Relaxed structures from a DFT study of Cl substituting for Ni at the metastable form of the coincidence interface of NiAl(110) with N-terminated wurtzite AlN(000-1)

They can include metastable forms and reference structures, such as a clean host or a free molecule. Learned potentials proposed many of the starting structures, and made any amorphous part.

A periodic cell (Al98ClN44Ni53), relaxed in r2SCAN with the first 38 atoms held:
196
Lattice="0 8.0993 0 -11.4542 0 0 0.1889 -0.3385 24.4539" pbc="T T T"
N -10.871 3.323 20.532
N -3.589 7.029 20.545
N -6.723 7.764 20.53
N -9.821 0.411 20.607
N -1.492 1.144 20.635
N -4.625 1.876 20.607
N -7.736 2.589 20.554
N -2.55 4.084 20.575
N -5.661 4.83 20.601
N -8.753 5.549 20.598
N -0.423 6.28 20.581
Al -6.376 1.395 21.144
Al -10.5 5.042 21.148
Al -2.197 5.852 21.076
Al -5.342 6.616 21.146
Al -3.248 0.661 21.201
Al -9.485 2.189 21.177
Al -1.157 2.929 21.226
Al -7.391 4.315 21.241
Al -8.442 7.317 21.246
Al -0.1 -0.074 21.276
Al -4.289 3.638 21.269
Ni -6.408 7.71 23.436
Ni -9.312 3.598 23.514
Ni -3.569 7.716 23.55
Ni -0.73 3.635 23.642
Al -10.753 1.602 23.724
Al -7.868 1.613 23.695
Al -4.984 1.639 23.67
Al -2.144 1.629 23.71
Ni -6.478 3.649 23.66
Ni -3.63 3.664 23.713
Al -7.865 5.667 23.731
Al -5.024 5.658 23.745
Ni -9.245 7.667 23.692
Ni -0.677 7.699 23.726
Al -10.72 5.675 23.776
Al -2.141 5.668 23.79
Al -10.926 3.986 1.208
Al -8.091 3.985 1.208
Al -5.231 4 1.244
Al -2.354 4 1.239
Al -8.04 8.046 1.213
Al -5.23 8.058 1.166
Al -2.378 8.055 1.222
Ni -9.491 1.944 1.266
Ni -6.64 1.988 1.266
Ni -3.806 1.993 1.288
Ni -0.927 1.968 1.286
Ni -9.478 6.019 1.306
Ni -6.651 6.007 1.304
Ni -3.811 6.033 1.277
Ni -0.906 6.026 1.285
Al -10.923 8.045 1.259
Ni -6.645 -0.034 3.245
Ni -3.816 -0.02 3.244
Ni -9.521 4.016 3.236
Ni -0.941 4.015 3.247
Ni -9.51 -0.032 3.287
Ni -0.952 -0.028 3.272
Al -10.958 1.992 3.278
Al -8.08 1.99 3.279
Al -5.234 1.992 3.28
Al -2.381 1.994 3.276
Ni -6.654 4.021 3.279
Ni -3.807 4.017 3.287
Al -10.962 6.042 3.29
Al -8.084 6.045 3.293
Al -5.22 6.049 3.283
Al -2.379 6.046 3.278
Al -10.98 -0.009 5.288
Al -8.081 -0.008 5.297
Al -5.241 -0.013 5.317
Al -2.41 -0.017 5.303
Ni -9.541 2.011 5.274
Ni -6.635 2.021 5.297
Ni -3.822 2.012 5.298
Ni -0.993 2.002 5.279
Al -10.996 4.035 5.282
Al -8.1 4.034 5.269
Al -5.231 4.037 5.311
Al -2.397 4.035 5.303
Ni -9.539 6.059 5.282
Ni -6.642 6.051 5.273
Ni -3.816 6.059 5.31
Ni -0.992 6.062 5.297
Al -11.032 2.034 7.245
Al -11.009 6.1 7.245
Ni -9.533 0.006 7.326
Ni -0.995 0.006 7.317
Al -8.098 2.029 7.255
Ni -9.526 4.049 7.266
Ni -6.671 4.06 7.312
Ni -1.058 4.057 7.349
Al -8.084 6.096 7.253
Ni -6.668 0.02 7.377
Ni -3.836 0.02 7.379
Al -5.261 2.033 7.386
Al -2.433 2.024 7.357
Ni -3.845 4.045 7.365
Al -5.243 6.09 7.357
Al -2.42 6.086 7.381
Ni -9.541 2.03 9.145
Al -10.991 4.176 9.126
Ni -9.544 6.092 9.184
Al -10.958 -0.024 9.278
Ni -1.041 1.985 9.342
Al -8.172 4.174 9.288
Ni -6.727 6.112 9.322
Al -8.139 0.02 9.402
Al -2.342 -0.018 9.375
Al -5.297 0.058 9.409
Ni -6.892 2.112 9.415
Al -5.339 4.07 9.351
Al -2.448 4.084 9.416
Ni -0.871 6.071 9.428
Ni -3.825 2.053 9.491
Ni -3.88 6.114 9.505
Cl -10.971 2.724 10.85
Ni -3.687 0.124 11.257
Al -8.51 2.205 11.294
Ni -4.065 3.956 11.311
Ni -6.912 4.15 11.259
Al -10.542 5.992 11.316
Ni -8.167 6.685 11.266
Ni -0.719 7.851 11.291
Al -5.634 1.973 11.385
Al -2.343 6.014 11.361
Al -5.388 6.216 11.362
Al -2.383 2.17 11.609
N -9.283 2.139 13.038
N -10.521 5.149 13.04
N -0.066 -0.039 13.149
N -6.215 1.455 13.148
N -1.237 2.828 13.11
N -8.372 7.289 13.106
N -3.166 0.744 13.157
N -7.322 4.36 13.208
N -2.163 5.857 13.228
N -5.278 6.576 13.21
N -4.212 3.636 13.273
Al -10.846 3.335 13.53
Al -9.743 0.387 13.61
Al -8.719 5.534 13.667
Al -3.538 7.072 13.74
Al -6.654 7.785 13.673
Al -1.403 1.094 13.801
Al -4.518 1.893 13.845
Al -7.608 2.634 13.784
Al -2.488 4.1 13.772
Al -5.604 4.807 13.768
Al -0.415 6.322 13.752
N -10.826 3.325 15.495
N -9.78 0.394 15.551
N -8.749 5.533 15.587
N -0.403 6.278 15.639
N -3.534 7.037 15.644
N -6.664 7.769 15.599
N -1.444 1.112 15.668
N -4.56 1.863 15.702
N -7.684 2.594 15.653
N -2.481 4.08 15.666
N -5.613 4.811 15.664
Al -0.046 -0.062 16.208
Al -6.321 1.405 16.228
Al -9.455 2.141 16.15
Al -1.101 2.886 16.188
Al -4.235 3.638 16.237
Al -7.368 4.369 16.203
Al -10.481 5.072 16.165
Al -2.153 5.841 16.217
Al -5.294 6.578 16.194
Al -8.42 7.303 16.154
Al -3.185 0.679 16.257
N -0.086 -0.031 18.11
N -3.211 0.715 18.14
N -6.342 1.44 18.112
N -9.476 2.17 18.06
N -1.133 2.908 18.088
N -4.266 3.655 18.125
N -7.388 4.389 18.102
N -10.499 5.107 18.077
N -2.173 5.864 18.117
N -5.312 6.599 18.093
N -8.444 7.329 18.068
Al -6.703 7.778 18.646
Al -9.803 0.421 18.693
Al -1.461 1.159 18.717
Al -4.602 1.9 18.702
Al -7.733 2.628 18.652
Al -10.848 3.352 18.652
Al -2.518 4.093 18.677
Al -5.647 4.841 18.694
Al -8.758 5.576 18.682
Al -0.413 6.308 18.672
Al -3.569 7.051 18.659

A periodic cell (Al98ClN44Ni53), relaxed in r2SCAN with the first 38 atoms held:
196
Lattice="0 8.0993 0 -11.4542 0 0 0.1889 -0.3385 24.4539" pbc="T T T"
N -10.871 3.323 20.532
N -3.589 7.029 20.545
N -6.723 7.764 20.53
N -9.821 0.411 20.607
N -1.492 1.144 20.635
N -4.625 1.876 20.607
N -7.736 2.589 20.554
N -2.55 4.084 20.575
N -5.661 4.83 20.601
N -8.753 5.549 20.598
N -0.423 6.28 20.581
Al -6.376 1.395 21.144
Al -10.5 5.042 21.148
Al -2.197 5.852 21.076
Al -5.342 6.616 21.146
Al -3.248 0.661 21.201
Al -9.485 2.189 21.177
Al -1.157 2.929 21.226
Al -7.391 4.315 21.241
Al -8.442 7.317 21.246
Al -0.1 -0.074 21.276
Al -4.289 3.638 21.269
Ni -6.408 7.71 23.436
Ni -9.312 3.598 23.514
Ni -3.569 7.716 23.55
Ni -0.73 3.635 23.642
Al -10.753 1.602 23.724
Al -7.868 1.613 23.695
Al -4.984 1.639 23.67
Al -2.144 1.629 23.71
Ni -6.478 3.649 23.66
Ni -3.63 3.664 23.713
Al -7.865 5.667 23.731
Al -5.024 5.658 23.745
Ni -9.245 7.667 23.692
Ni -0.677 7.699 23.726
Al -10.72 5.675 23.776
Al -2.141 5.668 23.79
Al -10.907 3.964 1.205
Al -8.074 3.964 1.21
Al -5.213 3.978 1.246
Al -2.334 3.978 1.237
Al -10.907 8.019 1.25
Al -8.02 8.023 1.206
Al -5.21 8.036 1.164
Al -2.36 8.031 1.218
Ni -9.475 1.921 1.257
Ni -0.911 1.942 1.285
Ni -6.62 1.966 1.252
Ni -3.783 1.972 1.28
Ni -9.458 5.998 1.305
Ni -6.634 5.986 1.313
Ni -3.797 6.009 1.282
Ni -0.889 6.001 1.283
Ni -9.493 3.961 3.243
Ni -0.904 3.955 3.25
Ni -6.612 8.012 3.234
Ni -3.776 8.019 3.238
Al -10.927 1.937 3.261
Al -8.054 1.935 3.261
Al -5.192 1.938 3.264
Al -2.342 1.938 3.268
Ni -6.625 3.965 3.282
Ni -3.766 3.963 3.284
Al -10.925 5.981 3.287
Al -8.054 5.985 3.306
Al -5.19 5.99 3.296
Al -2.34 5.988 3.276
Ni -9.481 8.01 3.264
Ni -0.913 8.01 3.262
Ni -9.515 1.912 5.243
Ni -6.596 1.922 5.242
Ni -3.748 1.932 5.284
Ni -0.927 1.924 5.271
Al -5.181 3.95 5.305
Al -10.943 3.953 5.287
Al -8.072 3.952 5.272
Al -2.325 3.954 5.308
Ni -9.516 5.98 5.31
Ni -6.599 5.956 5.314
Ni -3.744 5.966 5.309
Ni -0.928 5.991 5.293
Al -10.937 7.998 5.279
Al -8.044 7.993 5.27
Al -5.176 7.995 5.291
Al -2.349 8.002 5.291
Al -8.055 1.935 7.178
Ni -0.925 -0.086 7.299
Al -10.966 1.918 7.263
Al -5.17 1.925 7.293
Ni -9.509 3.937 7.301
Ni -3.747 3.942 7.345
Ni -6.631 3.951 7.297
Al -10.958 5.959 7.315
Al -8.057 5.969 7.275
Al -5.172 5.973 7.346
Ni -9.498 7.974 7.291
Ni -6.599 7.983 7.302
Ni -3.729 -0.095 7.355
Al -2.336 1.921 7.372
Ni -0.935 3.941 7.363
Al -2.326 5.97 7.38
Ni -9.478 1.898 9.127
Al -8.044 0.058 9.222
Ni -6.688 1.974 9.176
Al -10.875 -0.123 9.285
Al -5.213 -0.077 9.318
Al -10.892 3.878 9.324
Al -8.117 3.873 9.34
Al -5.249 3.965 9.312
Ni -9.514 5.923 9.262
Ni -6.657 5.955 9.316
Al -2.248 -0.118 9.376
Ni -3.838 1.925 9.44
Ni -0.827 1.851 9.44
Al -2.38 3.919 9.386
Ni -0.82 5.914 9.479
Ni -3.77 6.006 9.47
Cl -8.094 6.736 10.959
Ni -3.708 -0.051 11.198
Ni -0.907 3.694 11.226
Ni -0.614 -0.14 11.281
Al -5.724 1.85 11.282
Al -10.403 1.926 11.285
Ni -3.983 3.829 11.292
Ni -6.72 4.103 11.256
Al -10.835 5.644 11.342
Al -2.279 5.904 11.408
Al -5.178 6.059 11.366
Al -2.423 1.908 11.515
N -9.599 2.164 13.002
N -3.188 0.773 13.098
N -6.278 1.451 13.054
N -1.22 2.909 13.127
N -7.393 4.375 13.11
N -10.529 5.211 13.136
N -0.13 -0.012 13.201
N -5.324 6.578 13.173
N -4.255 3.671 13.254
N -2.192 5.893 13.288
N -8.444 7.386 13.545
Al -7.777 2.614 13.563
Al -10.893 3.418 13.67
Al -8.734 5.595 13.724
Al -3.576 7.095 13.739
Al -6.69 7.81 13.717
Al -9.841 0.422 13.758
Al -1.439 1.145 13.818
Al -4.586 1.926 13.78
Al -2.542 4.13 13.778
Al -5.68 4.803 13.763
Al -0.452 6.371 13.812
N -7.752 2.586 15.528
N -10.88 3.374 15.58
N -8.779 5.502 15.637
N -3.569 7.062 15.641
N -6.628 7.79 15.638
N -9.882 0.455 15.66
N -1.504 1.158 15.675
N -4.603 1.888 15.651
N -2.523 4.101 15.672
N -5.658 4.82 15.652
N -0.438 6.315 15.688
Al -8.442 7.328 16.033
Al -6.365 1.438 16.193
Al -9.491 2.182 16.182
Al -1.151 2.92 16.225
Al -4.276 3.649 16.223
Al -7.409 4.341 16.184
Al -10.51 5.112 16.218
Al -2.193 5.863 16.223
Al -5.317 6.584 16.212
Al -0.116 -0.021 16.262
Al -3.245 0.708 16.25
N -8.459 7.341 18.035
N -0.126 -0.009 18.147
N -3.242 0.73 18.136
N -6.366 1.464 18.093
N -9.487 2.195 18.084
N -1.16 2.924 18.112
N -4.288 3.661 18.116
N -7.401 4.383 18.093
N -10.523 5.129 18.114
N -2.199 5.876 18.124
N -5.327 6.599 18.106
Al -6.729 7.79 18.619
Al -9.811 0.426 18.674
Al -1.493 1.175 18.729
Al -4.63 1.911 18.697
Al -7.747 2.637 18.663
Al -10.865 3.367 18.659
Al -2.545 4.106 18.679
Al -5.667 4.843 18.69
Al -8.763 5.596 18.662
Al -0.438 6.323 18.681
Al -3.59 7.063 18.66

A periodic cell (Al98ClN44Ni53), relaxed in r2SCAN with the first 38 atoms held:
196
Lattice="0 8.0993 0 -11.4542 0 0 0.1889 -0.3385 24.4539" pbc="T T T"
N -10.871 3.323 20.532
N -3.589 7.029 20.545
N -6.723 7.764 20.53
N -9.821 0.411 20.607
N -1.492 1.144 20.635
N -4.625 1.876 20.607
N -7.736 2.589 20.554
N -2.55 4.084 20.575
N -5.661 4.83 20.601
N -8.753 5.549 20.598
N -0.423 6.28 20.581
Al -6.376 1.395 21.144
Al -10.5 5.042 21.148
Al -2.197 5.852 21.076
Al -5.342 6.616 21.146
Al -3.248 0.661 21.201
Al -9.485 2.189 21.177
Al -1.157 2.929 21.226
Al -7.391 4.315 21.241
Al -8.442 7.317 21.246
Al -0.1 -0.074 21.276
Al -4.289 3.638 21.269
Ni -6.408 7.71 23.436
Ni -9.312 3.598 23.514
Ni -3.569 7.716 23.55
Ni -0.73 3.635 23.642
Al -10.753 1.602 23.724
Al -7.868 1.613 23.695
Al -4.984 1.639 23.67
Al -2.144 1.629 23.71
Ni -6.478 3.649 23.66
Ni -3.63 3.664 23.713
Al -7.865 5.667 23.731
Al -5.024 5.658 23.745
Ni -9.245 7.667 23.692
Ni -0.677 7.699 23.726
Al -10.72 5.675 23.776
Al -2.141 5.668 23.79
Al -10.911 3.963 1.209
Al -8.074 3.961 1.215
Al -5.215 3.976 1.249
Al -2.335 3.977 1.24
Al -8.021 8.021 1.21
Al -5.212 8.035 1.167
Al -2.361 8.032 1.219
Ni -9.474 1.917 1.265
Ni -0.911 1.942 1.293
Ni -6.622 1.963 1.255
Ni -3.787 1.972 1.286
Ni -9.46 5.992 1.304
Ni -6.635 5.981 1.311
Ni -3.796 6.008 1.28
Ni -0.891 6.002 1.281
Al -10.908 8.02 1.252
Ni -9.496 3.957 3.245
Ni -6.613 8.009 3.24
Ni -3.779 8.024 3.233
Al -10.925 1.938 3.276
Al -8.049 1.937 3.277
Al -5.199 1.94 3.279
Al -2.35 1.939 3.278
Ni -6.624 3.972 3.289
Ni -3.766 3.963 3.291
Ni -0.91 3.954 3.263
Al -10.933 5.983 3.284
Al -8.059 5.987 3.303
Al -5.188 5.992 3.292
Al -2.341 5.989 3.278
Ni -9.484 8.014 3.267
Ni -0.917 8.016 3.264
Ni -9.507 1.93 5.276
Ni -6.591 1.937 5.288
Ni -3.76 1.93 5.309
Ni -0.94 1.926 5.277
Al -10.947 3.954 5.3
Al -8.073 3.954 5.272
Al -5.176 3.952 5.309
Al -2.339 3.953 5.328
Ni -9.533 5.994 5.29
Ni -6.594 5.976 5.307
Ni -3.744 5.965 5.308
Ni -0.932 5.985 5.301
Al -10.943 8.009 5.282
Al -8.049 8.006 5.269
Al -5.175 8.004 5.29
Al -2.351 8.001 5.291
Al -8.018 1.915 7.246
Al -8.072 5.956 7.227
Ni -9.504 -0.083 7.292
Ni -3.728 -0.09 7.342
Ni -0.931 -0.09 7.3
Al -10.977 1.919 7.278
Ni -9.491 3.911 7.311
Ni -6.623 3.969 7.286
Al -10.969 5.956 7.309
Al -5.156 5.967 7.337
Ni -6.602 7.952 7.296
Al -5.226 1.916 7.37
Al -2.347 1.92 7.385
Ni -3.78 3.916 7.387
Ni -0.95 3.928 7.377
Al -2.331 5.96 7.398
Ni -9.527 1.927 9.159
Ni -9.502 5.936 9.21
Al -8.077 7.871 9.194
Al -5.179 -0.099 9.287
Al -10.901 3.901 9.329
Al -8.095 4.028 9.271
Al -5.315 3.969 9.345
Ni -6.669 6.005 9.305
Al -10.878 7.949 9.302
Al -2.382 3.934 9.418
Al -2.248 7.96 9.369
Ni -3.844 1.94 9.459
Ni -0.851 1.862 9.458
Ni -0.783 5.9 9.543
Ni -3.787 5.981 9.484
Cl -7.869 1.522 10.674
Ni -3.708 0.014 11.189
Ni -0.647 -0.086 11.279
Al -5.585 1.964 11.307
Ni -0.876 3.803 11.252
Ni -4.04 3.868 11.293
Ni -6.892 4.492 11.278
Al -10.578 5.774 11.344
Al -5.297 6.24 11.343
Ni -8.233 6.604 11.256
Al -10.652 1.944 11.356
Al -2.304 5.95 11.404
Al -2.392 1.978 11.526
N -9.633 2.163 13.008
N -3.185 0.786 13.115
N -6.246 1.487 13.066
N -1.217 2.905 13.121
N -8.416 7.323 13.098
N -0.127 -0.029 13.198
N -7.387 4.363 13.152
N -10.553 5.192 13.158
N -5.306 6.591 13.2
N -4.244 3.664 13.266
N -2.202 5.899 13.284
Al -7.777 2.612 13.575
Al -6.686 7.817 13.633
Al -9.812 0.381 13.662
Al -10.898 3.417 13.697
Al -5.655 4.805 13.749
Al -8.744 5.575 13.681
Al -3.571 7.108 13.74
Al -1.436 1.134 13.814
Al -4.568 1.93 13.815
Al -2.541 4.137 13.775
Al -0.464 6.352 13.797
N -7.756 2.594 15.527
N -9.816 0.4 15.58
N -10.869 3.362 15.595
N -5.655 4.822 15.645
N -8.773 5.551 15.597
N -3.572 7.067 15.644
N -6.695 7.788 15.568
N -1.484 1.153 15.672
N -4.602 1.881 15.675
N -2.518 4.098 15.672
N -0.44 6.307 15.678
Al -0.088 -0.035 16.229
Al -6.375 1.432 16.174
Al -9.482 2.154 16.159
Al -1.148 2.917 16.23
Al -4.276 3.652 16.226
Al -7.408 4.354 16.163
Al -10.505 5.114 16.203
Al -2.195 5.863 16.223
Al -5.334 6.594 16.179
Al -8.436 7.316 16.159
Al -3.231 0.706 16.256
N -0.11 -0.012 18.122
N -3.236 0.729 18.138
N -6.369 1.455 18.078
N -9.486 2.177 18.064
N -1.159 2.922 18.113
N -4.29 3.665 18.117
N -7.408 4.383 18.078
N -10.514 5.127 18.102
N -2.198 5.876 18.123
N -5.336 6.608 18.083
N -8.456 7.337 18.07
Al -6.718 7.793 18.64
Al -9.817 0.428 18.696
Al -1.486 1.171 18.727
Al -4.629 1.911 18.694
Al -7.748 2.633 18.656
Al -10.862 3.363 18.654
Al -2.545 4.106 18.683
Al -5.67 4.848 18.685
Al -8.765 5.581 18.682
Al -0.434 6.322 18.677
Al -3.592 7.062 18.657

A periodic cell (Al98ClN44Ni53), relaxed in r2SCAN with the first 38 atoms held:
196
Lattice="0 8.0993 0 -11.4542 0 0 0.1889 -0.3385 24.4539" pbc="T T T"
N -10.871 3.323 20.532
N -3.589 7.029 20.545
N -6.723 7.764 20.53
N -9.821 0.411 20.607
N -1.492 1.144 20.635
N -4.625 1.876 20.607
N -7.736 2.589 20.554
N -2.55 4.084 20.575
N -5.661 4.83 20.601
N -8.753 5.549 20.598
N -0.423 6.28 20.581
Al -6.376 1.395 21.144
Al -10.5 5.042 21.148
Al -2.197 5.852 21.076
Al -5.342 6.616 21.146
Al -3.248 0.661 21.201
Al -9.485 2.189 21.177
Al -1.157 2.929 21.226
Al -7.391 4.315 21.241
Al -8.442 7.317 21.246
Al -0.1 -0.074 21.276
Al -4.289 3.638 21.269
Ni -6.408 7.71 23.436
Ni -9.312 3.598 23.514
Ni -3.569 7.716 23.55
Ni -0.73 3.635 23.642
Al -10.753 1.602 23.724
Al -7.868 1.613 23.695
Al -4.984 1.639 23.67
Al -2.144 1.629 23.71
Ni -6.478 3.649 23.66
Ni -3.63 3.664 23.713
Al -7.865 5.667 23.731
Al -5.024 5.658 23.745
Ni -9.245 7.667 23.692
Ni -0.677 7.699 23.726
Al -10.72 5.675 23.776
Al -2.141 5.668 23.79
Al -10.904 3.968 1.208
Al -8.072 3.967 1.213
Al -5.208 3.982 1.247
Al -2.329 3.983 1.239
Al -8.017 8.027 1.209
Al -5.205 8.04 1.167
Al -2.356 8.037 1.219
Ni -9.472 1.924 1.258
Ni -0.903 1.947 1.287
Ni -6.619 1.97 1.254
Ni -3.778 1.978 1.288
Ni -9.454 5.999 1.304
Ni -6.629 5.988 1.313
Ni -3.791 6.014 1.281
Ni -0.887 6.007 1.283
Al -10.901 8.024 1.252
Ni -9.488 3.979 3.247
Ni -6.605 8.031 3.236
Ni -3.768 8.038 3.241
Al -8.053 1.95 3.273
Al -10.917 1.951 3.273
Al -5.189 1.952 3.272
Al -2.322 1.952 3.274
Ni -6.615 3.975 3.277
Ni -3.754 3.973 3.289
Ni -0.897 3.97 3.256
Al -10.92 5.996 3.285
Al -8.044 6 3.305
Al -5.179 6.005 3.295
Al -2.336 6.002 3.279
Ni -9.474 8.019 3.271
Ni -0.905 8.024 3.26
Ni -9.516 1.95 5.28
Ni -3.724 1.948 5.271
Ni -0.906 1.945 5.302
Ni -6.593 1.951 5.261
Al -10.939 3.972 5.293
Al -8.056 3.97 5.267
Al -5.163 3.971 5.306
Al -2.316 3.973 5.322
Ni -9.51 6.003 5.309
Ni -6.574 5.985 5.306
Ni -3.734 5.985 5.321
Ni -0.922 6.008 5.289
Al -10.929 8.025 5.278
Al -8.034 8.021 5.269
Al -5.168 8.019 5.299
Al -2.334 8.02 5.295
Al -8.088 1.94 7.223
Al -8.023 5.992 7.234
Ni -6.608 -0.064 7.322
Ni -0.901 -0.052 7.293
Al -5.126 1.946 7.271
Ni -6.61 3.947 7.289
Ni -9.491 3.986 7.295
Al -10.968 5.978 7.303
Ni -9.494 7.98 7.286
Ni -3.707 -0.076 7.36
Al -10.892 1.933 7.354
Al -2.318 1.947 7.38
Ni -0.92 3.938 7.371
Ni -3.738 3.968 7.377
Al -5.159 6.005 7.351
Al -2.306 5.988 7.396
Ni -6.576 1.975 9.111
Al -8.039 4.06 9.233
Ni -9.467 5.955 9.213
Al -8.054 7.946 9.234
Al -5.19 -0.044 9.337
Al -10.88 3.918 9.291
Ni -6.657 6.05 9.322
Al -10.877 7.964 9.27
Al -2.232 -0.104 9.361
Ni -3.807 1.98 9.442
Al -5.28 4.031 9.363
Al -2.364 3.969 9.423
Ni -0.83 1.886 9.473
Ni -0.783 5.922 9.519
Ni -3.777 6.033 9.495
Cl -8.374 1.768 10.592
Ni -3.627 0.025 11.211
Ni -0.783 3.814 11.219
Ni -0.614 -0.074 11.257
Al -5.563 1.96 11.297
Ni -4.01 3.898 11.308
Ni -6.916 4.555 11.277
Al -10.572 5.802 11.338
Ni -8.234 6.661 11.262
Al -10.67 1.918 11.399
Al -2.261 5.963 11.409
Al -5.274 6.259 11.354
Al -2.383 2.031 11.53
N -6.277 1.486 13.022
N -3.203 0.776 13.13
N -9.665 2.159 13.068
N -1.239 2.895 13.112
N -7.407 4.36 13.145
N -10.57 5.188 13.149
N -8.438 7.329 13.107
N -0.144 -0.035 13.204
N -5.321 6.589 13.21
N -4.262 3.659 13.261
N -2.212 5.889 13.289
Al -7.8 2.609 13.57
Al -6.705 7.818 13.623
Al -9.834 0.376 13.686
Al -10.922 3.419 13.711
Al -5.676 4.803 13.744
Al -8.76 5.572 13.681
Al -3.583 7.099 13.745
Al -1.456 1.125 13.816
Al -4.592 1.92 13.805
Al -2.556 4.13 13.777
Al -0.477 6.348 13.802
N -7.766 2.591 15.524
N -9.83 0.394 15.597
N -10.888 3.366 15.606
N -5.668 4.819 15.641
N -8.786 5.548 15.596
N -3.583 7.061 15.648
N -6.707 7.788 15.563
N -1.496 1.151 15.675
N -4.62 1.877 15.666
N -2.533 4.093 15.672
N -0.452 6.303 15.683
Al -0.102 -0.038 16.236
Al -6.389 1.43 16.176
Al -9.495 2.153 16.156
Al -1.163 2.913 16.236
Al -4.291 3.648 16.223
Al -7.419 4.35 16.162
Al -10.517 5.114 16.21
Al -2.206 5.858 16.225
Al -5.346 6.591 16.175
Al -8.446 7.312 16.162
Al -3.245 0.703 16.253
N -0.118 -0.013 18.127
N -3.244 0.729 18.136
N -6.376 1.453 18.078
N -9.493 2.177 18.064
N -1.167 2.921 18.117
N -4.297 3.662 18.115
N -7.415 4.382 18.077
N -10.519 5.127 18.106
N -2.204 5.874 18.124
N -5.343 6.606 18.081
N -8.461 7.335 18.072
Al -6.723 7.791 18.641
Al -9.822 0.427 18.695
Al -1.494 1.17 18.729
Al -4.635 1.91 18.695
Al -7.754 2.632 18.656
Al -10.868 3.362 18.654
Al -2.552 4.104 18.684
Al -5.676 4.846 18.684
Al -8.769 5.58 18.683
Al -0.441 6.32 18.679
Al -3.599 7.061 18.656
